Relaxed surfaces of Cu2GaAlO4 (P-3m1)

Miller indices refer to the conventional cell with roughly a = 2.9 Å, c = 11.4 Å. A slab's termination, or an adsorbate's site, needn't be the most stable one. Unless it was free, the lattice is the bulk crystal's, which may come from another functional.

A (10-10) slab (4 Al, 8 Cu, 4 Ga and 16 O atoms), relaxed in r2SCAN:
32
Lattice="2.9049 0 0 0 11.3757 0 0 0 23.3642" pbc="T T F"
O 0 10.363 6.973
Cu 0 8.505 7.11
O 0 6.65 7.202
Ga 1.452 11.176 7.832
Al 1.452 5.919 8.02
O 0 1.017 8.579
O 0 4.754 8.731
Cu 0 2.88 8.767
O 1.452 10.371 9.599
O 1.452 6.663 9.697
Cu 1.452 8.521 9.662
Ga 0 0.057 10.383
Al 0 5.663 10.45
O 1.452 1.026 11.249
Cu 1.452 2.876 11.256
O 1.452 4.732 11.258
O 0 6.644 12.106
Cu 0 8.5 12.108
O 0 10.349 12.115
Al 1.452 5.713 12.914
Ga 1.452 11.319 12.981
Cu 0 2.855 13.702
O 0 4.712 13.667
O 0 1.005 13.765
O 1.452 6.621 14.633
Cu 1.452 8.496 14.598
O 1.452 10.358 14.785
Al 0 5.457 15.344
Ga 0 0.2 15.532
O 1.452 4.726 16.162
Cu 1.452 2.871 16.254
O 1.452 1.013 16.391

A (10-10) slab with CO added as an adsorbate (12 Al, 1 C, 24 Cu, 12 Ga and 49 O atoms), relaxed in r2SCAN with the first 48 atoms held:
98
Lattice="8.7146 0 0 0 11.3757 0 0 0 23.3642" pbc="T T F"
O 0 10.363 5.723
O 2.905 10.363 5.723
O 5.81 10.363 5.723
Cu 0 8.505 5.86
Cu 2.905 8.505 5.86
Cu 5.81 8.505 5.86
O 0 6.65 5.952
O 2.905 6.65 5.952
O 5.81 6.65 5.952
Ga 1.452 11.176 6.582
Ga 4.357 11.176 6.582
Ga 7.262 11.176 6.582
Al 1.452 5.919 6.77
Al 4.357 5.919 6.77
Al 7.262 5.919 6.77
O 0 1.017 7.329
O 2.905 1.017 7.329
O 5.81 1.017 7.329
Cu 0 2.88 7.517
Cu 2.905 2.88 7.517
Cu 5.81 2.88 7.517
O 0 4.754 7.481
O 2.905 4.754 7.481
O 5.81 4.754 7.481
O 1.452 10.371 8.349
O 4.357 10.371 8.349
O 7.262 10.371 8.349
O 1.452 6.663 8.447
O 4.357 6.663 8.447
O 7.262 6.663 8.447
Cu 1.452 8.521 8.412
Cu 4.357 8.521 8.412
Cu 7.262 8.521 8.412
Ga 0 0.057 9.133
Ga 2.905 0.057 9.133
Ga 5.81 0.057 9.133
Al 0 5.663 9.2
Al 2.905 5.663 9.2
Al 5.81 5.663 9.2
O 1.452 1.026 9.999
O 4.357 1.026 9.999
O 7.262 1.026 9.999
Cu 1.452 2.876 10.006
Cu 4.357 2.876 10.006
Cu 7.262 2.876 10.006
O 1.452 4.732 10.008
O 4.357 4.732 10.008
O 7.262 4.732 10.008
O 0 6.646 10.854
O 2.905 6.645 10.852
O 5.81 6.645 10.852
Cu 0 8.502 10.854
Cu 2.904 8.501 10.853
Cu 5.81 8.501 10.853
O 0 10.353 10.869
O 2.903 10.351 10.866
O 5.811 10.351 10.866
Al 1.448 5.712 11.67
Al 4.357 5.714 11.656
Al 7.266 5.712 11.67
Ga 1.451 11.328 11.73
Ga 4.357 11.318 11.73
Ga 7.263 11.327 11.73
Cu 2.906 2.854 12.448
Cu 5.809 2.854 12.448
O 2.909 4.709 12.407
O 5.806 4.709 12.407
O 0 1.019 12.515
O 2.906 1.005 12.515
O 5.808 1.005 12.515
Cu 0 2.878 12.481
O 0 4.74 12.454
Cu 1.472 8.503 13.344
Cu 4.357 8.495 13.344
Cu 7.242 8.503 13.344
O 1.481 6.634 13.367
O 4.357 6.62 13.377
O 7.234 6.634 13.367
O 1.452 10.363 13.536
O 4.357 10.358 13.535
O 7.263 10.363 13.536
Al 2.911 5.454 14.08
Al 5.803 5.454 14.08
Al 0 5.543 14.155
Ga 0 0.211 14.279
Ga 2.905 0.202 14.281
Ga 5.809 0.202 14.281
O 1.468 4.721 14.906
O 4.357 4.723 14.906
O 7.247 4.722 14.905
Cu 1.461 2.873 14.991
Cu 4.357 2.869 15.001
Cu 7.253 2.873 14.992
O 1.454 1.016 15.141
O 4.357 1.011 15.143
O 7.261 1.015 15.141
C 0.001 6.889 15.921
O 0.003 7.395 16.926

A (10-10) slab with CO added as an adsorbate (12 Al, 1 C, 24 Cu, 12 Ga and 49 O atoms), relaxed in r2SCAN with the first 48 atoms held:
98
Lattice="8.7146 0 0 0 11.3757 0 0 0 23.3642" pbc="T T F"
O 0 10.363 5.723
O 2.905 10.363 5.723
O 5.81 10.363 5.723
Cu 0 8.505 5.86
Cu 2.905 8.505 5.86
Cu 5.81 8.505 5.86
O 0 6.65 5.952
O 2.905 6.65 5.952
O 5.81 6.65 5.952
Ga 1.452 11.176 6.582
Ga 4.357 11.176 6.582
Ga 7.262 11.176 6.582
Al 1.452 5.919 6.77
Al 4.357 5.919 6.77
Al 7.262 5.919 6.77
O 0 1.017 7.329
O 2.905 1.017 7.329
O 5.81 1.017 7.329
Cu 0 2.88 7.517
Cu 2.905 2.88 7.517
Cu 5.81 2.88 7.517
O 0 4.754 7.481
O 2.905 4.754 7.481
O 5.81 4.754 7.481
O 1.452 10.371 8.349
O 4.357 10.371 8.349
O 7.262 10.371 8.349
O 1.452 6.663 8.447
O 4.357 6.663 8.447
O 7.262 6.663 8.447
Cu 1.452 8.521 8.412
Cu 4.357 8.521 8.412
Cu 7.262 8.521 8.412
Ga 0 0.057 9.133
Ga 2.905 0.057 9.133
Ga 5.81 0.057 9.133
Al 0 5.663 9.2
Al 2.905 5.663 9.2
Al 5.81 5.663 9.2
O 1.452 1.026 9.999
O 4.357 1.026 9.999
O 7.262 1.026 9.999
Cu 1.452 2.876 10.006
Cu 4.357 2.876 10.006
Cu 7.262 2.876 10.006
O 1.452 4.732 10.008
O 4.357 4.732 10.008
O 7.262 4.732 10.008
O 2.905 6.642 10.855
O 5.811 6.643 10.856
O 8.713 6.643 10.856
Cu 2.905 8.502 10.857
Cu 5.811 8.502 10.858
Cu 8.713 8.502 10.858
O 2.905 10.354 10.862
O 5.811 10.353 10.865
O 8.713 10.353 10.865
Al 1.453 5.713 11.663
Al 4.357 5.713 11.663
Al 7.262 5.713 11.664
Ga 1.453 11.321 11.733
Ga 4.356 11.321 11.733
Ga 7.262 11.323 11.732
Cu 2.905 2.855 12.424
Cu 5.818 2.855 12.442
Cu 8.706 2.855 12.442
O 0.001 4.71 12.419
O 2.905 4.708 12.422
O 5.808 4.71 12.419
O 0.001 1.01 12.517
O 2.905 1.013 12.525
O 5.809 1.01 12.517
Cu 1.455 8.496 13.328
Cu 4.355 8.497 13.328
Cu 7.262 8.497 13.346
O 1.454 6.625 13.369
O 4.356 6.625 13.369
O 7.262 6.621 13.385
O 1.454 10.355 13.516
O 4.355 10.355 13.516
O 7.262 10.361 13.537
Al -0.001 5.458 14.096
Al 2.905 5.474 14.094
Al 5.81 5.458 14.096
Ga 2.905 0.185 14.289
Ga 5.81 0.199 14.283
Ga 8.713 0.199 14.283
O 7.262 4.72 14.91
O 1.449 4.755 14.922
O 4.36 4.755 14.922
Cu 7.262 2.871 15.008
O 7.262 1.02 15.138
O 1.445 0.974 15.156
O 4.364 0.974 15.156
Cu 1.526 2.885 15.249
Cu 4.283 2.885 15.25
C 2.904 3.046 16.787
O 2.902 3.449 17.859

A (10-10) slab with CO added as an adsorbate (12 Al, 1 C, 24 Cu, 12 Ga and 49 O atoms), relaxed in r2SCAN with the first 48 atoms held:
98
Lattice="8.7146 0 0 0 11.3757 0 0 0 23.3642" pbc="T T F"
O 0 10.363 5.723
O 2.905 10.363 5.723
O 5.81 10.363 5.723
Cu 0 8.505 5.86
Cu 2.905 8.505 5.86
Cu 5.81 8.505 5.86
O 0 6.65 5.952
O 2.905 6.65 5.952
O 5.81 6.65 5.952
Ga 1.452 11.176 6.582
Ga 4.357 11.176 6.582
Ga 7.262 11.176 6.582
Al 1.452 5.919 6.77
Al 4.357 5.919 6.77
Al 7.262 5.919 6.77
O 0 1.017 7.329
O 2.905 1.017 7.329
O 5.81 1.017 7.329
Cu 0 2.88 7.517
Cu 2.905 2.88 7.517
Cu 5.81 2.88 7.517
O 0 4.754 7.481
O 2.905 4.754 7.481
O 5.81 4.754 7.481
O 1.452 10.371 8.349
O 4.357 10.371 8.349
O 7.262 10.371 8.349
O 1.452 6.663 8.447
O 4.357 6.663 8.447
O 7.262 6.663 8.447
Cu 1.452 8.521 8.412
Cu 4.357 8.521 8.412
Cu 7.262 8.521 8.412
Ga 0 0.057 9.133
Ga 2.905 0.057 9.133
Ga 5.81 0.057 9.133
Al 0 5.663 9.2
Al 2.905 5.663 9.2
Al 5.81 5.663 9.2
O 1.452 1.026 9.999
O 4.357 1.026 9.999
O 7.262 1.026 9.999
Cu 1.452 2.876 10.006
Cu 4.357 2.876 10.006
Cu 7.262 2.876 10.006
O 1.452 4.732 10.008
O 4.357 4.732 10.008
O 7.262 4.732 10.008
O 0 6.643 10.858
O 2.904 6.643 10.858
O 5.809 6.644 10.858
Cu 0.001 8.501 10.86
Cu 2.904 8.501 10.86
Cu 5.81 8.501 10.86
O 0 10.351 10.864
O 2.906 10.351 10.864
O 5.81 10.351 10.867
Al 1.452 5.712 11.665
Al 4.356 5.716 11.667
Al 7.262 5.715 11.665
Ga 1.453 11.318 11.734
Ga 4.357 11.316 11.735
Ga 7.264 11.319 11.733
Cu 2.936 2.854 12.383
Cu 5.807 2.854 12.445
Cu 8.685 2.854 12.39
O 2.907 4.704 12.412
O 5.81 4.712 12.417
O 8.711 4.705 12.412
O 2.908 1.015 12.508
O 5.811 1.006 12.517
O 8.712 1.014 12.51
Cu 1.455 8.494 13.343
O 1.453 6.609 13.385
O 4.356 6.617 13.389
O 7.263 6.618 13.387
Cu 4.351 8.497 13.354
Cu 7.268 8.497 13.351
O 1.454 10.364 13.523
O 4.354 10.365 13.539
O 7.267 10.363 13.539
Al 0.01 5.439 14.095
Al 2.89 5.421 14.101
Al 5.807 5.463 14.092
Ga 0.013 0.22 14.285
Ga 2.894 0.241 14.288
Ga 5.81 0.192 14.28
O 1.446 4.682 14.898
O 4.359 4.714 14.914
O 7.259 4.721 14.915
Cu 4.399 2.869 15.019
Cu 7.235 2.871 15.035
O 1.449 1.047 15.121
O 4.366 1.021 15.145
O 7.259 1.016 15.145
Cu 1.152 2.948 15.801
C 0.5 2.882 17.48
O 0.031 2.837 18.516

A (10-10) slab (12 Al, 24 Cu, 12 Ga and 48 O atoms), relaxed in HSE06+D4 with the first 48 atoms held:
96
Lattice="8.7146 0 0 0 11.3757 0 0 0 23.3642" pbc="T T F"
O 0 10.363 5.723
O 2.905 10.363 5.723
O 5.81 10.363 5.723
Cu 0 8.505 5.86
Cu 2.905 8.505 5.86
Cu 5.81 8.505 5.86
O 0 6.65 5.952
O 2.905 6.65 5.952
O 5.81 6.65 5.952
Ga 1.452 11.176 6.582
Ga 4.357 11.176 6.582
Ga 7.262 11.176 6.582
Al 1.452 5.919 6.77
Al 4.357 5.919 6.77
Al 7.262 5.919 6.77
O 0 1.017 7.329
O 2.905 1.017 7.329
O 5.81 1.017 7.329
Cu 0 2.88 7.517
Cu 2.905 2.88 7.517
Cu 5.81 2.88 7.517
O 0 4.754 7.481
O 2.905 4.754 7.481
O 5.81 4.754 7.481
O 1.452 10.371 8.349
O 4.357 10.371 8.349
O 7.262 10.371 8.349
O 1.452 6.663 8.447
O 4.357 6.663 8.447
O 7.262 6.663 8.447
Cu 1.452 8.521 8.412
Cu 4.357 8.521 8.412
Cu 7.262 8.521 8.412
Ga 0 0.057 9.133
Ga 2.905 0.057 9.133
Ga 5.81 0.057 9.133
Al 0 5.663 9.2
Al 2.905 5.663 9.2
Al 5.81 5.663 9.2
O 1.452 1.026 9.999
O 4.357 1.026 9.999
O 7.262 1.026 9.999
Cu 1.452 2.876 10.006
Cu 4.357 2.876 10.006
Cu 7.262 2.876 10.006
O 1.452 4.732 10.008
O 4.357 4.732 10.008
O 7.262 4.732 10.008
O 0 6.647 10.844
O 2.905 6.647 10.844
O 5.81 6.647 10.844
Cu 0 8.5 10.838
Cu 2.905 8.5 10.838
Cu 5.81 8.5 10.838
O 0 10.35 10.852
O 2.905 10.35 10.852
O 5.81 10.35 10.852
Al 1.452 5.715 11.645
Al 4.357 5.715 11.645
Al 7.262 5.715 11.645
Ga 1.452 11.319 11.711
Ga 4.357 11.319 11.711
Ga 7.262 11.319 11.711
Cu 0 2.855 12.423
Cu 2.905 2.855 12.423
Cu 5.81 2.855 12.423
O 0 4.709 12.389
O 2.905 4.709 12.389
O 5.81 4.709 12.389
O 0 1.007 12.488
O 2.905 1.007 12.488
O 5.81 1.007 12.488
O 1.452 6.618 13.355
O 4.357 6.618 13.355
O 7.262 6.618 13.355
Cu 1.452 8.494 13.363
Cu 4.357 8.494 13.363
Cu 7.262 8.494 13.363
O 1.452 10.363 13.505
O 4.357 10.363 13.505
O 7.262 10.363 13.505
Al 0 5.451 14.057
Al 2.905 5.451 14.057
Al 5.81 5.451 14.057
Ga 0 0.205 14.243
Ga 2.905 0.205 14.243
Ga 5.81 0.205 14.243
O 1.452 4.723 14.875
O 4.357 4.723 14.875
O 7.262 4.723 14.875
Cu 1.452 2.871 15.026
Cu 4.357 2.871 15.026
Cu 7.262 2.871 15.026
O 1.452 1.007 15.102
O 4.357 1.007 15.102
O 7.262 1.007 15.102

A (10-10) slab with CO added as an adsorbate (12 Al, 1 C, 24 Cu, 12 Ga and 49 O atoms), relaxed in HSE06+D4 with the first 48 atoms held:
98
Lattice="8.7146 0 0 0 11.3757 0 0 0 23.3642" pbc="T T F"
O 0 10.363 5.723
O 2.905 10.363 5.723
O 5.81 10.363 5.723
Cu 0 8.505 5.86
Cu 2.905 8.505 5.86
Cu 5.81 8.505 5.86
O 0 6.65 5.952
O 2.905 6.65 5.952
O 5.81 6.65 5.952
Ga 1.452 11.176 6.582
Ga 4.357 11.176 6.582
Ga 7.262 11.176 6.582
Al 1.452 5.919 6.77
Al 4.357 5.919 6.77
Al 7.262 5.919 6.77
O 0 1.017 7.329
O 2.905 1.017 7.329
O 5.81 1.017 7.329
Cu 0 2.88 7.517
Cu 2.905 2.88 7.517
Cu 5.81 2.88 7.517
O 0 4.754 7.481
O 2.905 4.754 7.481
O 5.81 4.754 7.481
O 1.452 10.371 8.349
O 4.357 10.371 8.349
O 7.262 10.371 8.349
O 1.452 6.663 8.447
O 4.357 6.663 8.447
O 7.262 6.663 8.447
Cu 1.452 8.521 8.412
Cu 4.357 8.521 8.412
Cu 7.262 8.521 8.412
Ga 0 0.057 9.133
Ga 2.905 0.057 9.133
Ga 5.81 0.057 9.133
Al 0 5.663 9.2
Al 2.905 5.663 9.2
Al 5.81 5.663 9.2
O 1.452 1.026 9.999
O 4.357 1.026 9.999
O 7.262 1.026 9.999
Cu 1.452 2.876 10.006
Cu 4.357 2.876 10.006
Cu 7.262 2.876 10.006
O 1.452 4.732 10.008
O 4.357 4.732 10.008
O 7.262 4.732 10.008
O 0 6.648 10.844
O 2.905 6.646 10.842
O 5.81 6.646 10.842
Cu 0 8.501 10.841
Cu 2.904 8.5 10.838
Cu 5.81 8.5 10.838
O 2.904 10.349 10.853
O 5.811 10.349 10.853
O 0 10.352 10.856
Al 4.357 5.715 11.64
Al 1.449 5.713 11.652
Al 7.266 5.713 11.652
Ga 1.451 11.324 11.711
Ga 4.357 11.316 11.711
Ga 7.263 11.324 11.711
Cu 0 2.875 12.446
Cu 2.906 2.852 12.42
Cu 5.809 2.852 12.42
O 0 4.733 12.423
O 2.908 4.704 12.381
O 5.806 4.704 12.381
O 0 1.018 12.489
O 2.906 1.005 12.489
O 5.808 1.005 12.489
O 1.478 6.628 13.346
O 7.237 6.628 13.346
O 4.357 6.614 13.353
Cu 1.469 8.5 13.354
Cu 4.357 8.491 13.362
Cu 7.245 8.5 13.354
O 1.451 10.366 13.506
O 4.357 10.361 13.507
O 7.263 10.366 13.506
Al 2.91 5.445 14.045
Al 5.804 5.444 14.045
Al 0 5.521 14.111
Ga 0 0.212 14.242
Ga 2.905 0.205 14.244
Ga 5.809 0.205 14.244
O 1.468 4.716 14.871
O 4.357 4.721 14.873
O 7.247 4.716 14.871
Cu 1.46 2.869 15.014
Cu 4.357 2.868 15.023
Cu 7.254 2.869 15.014
O 1.453 1.005 15.105
O 4.357 1.004 15.105
O 7.261 1.005 15.105
C 0 6.866 15.93
O 0.001 7.368 16.93
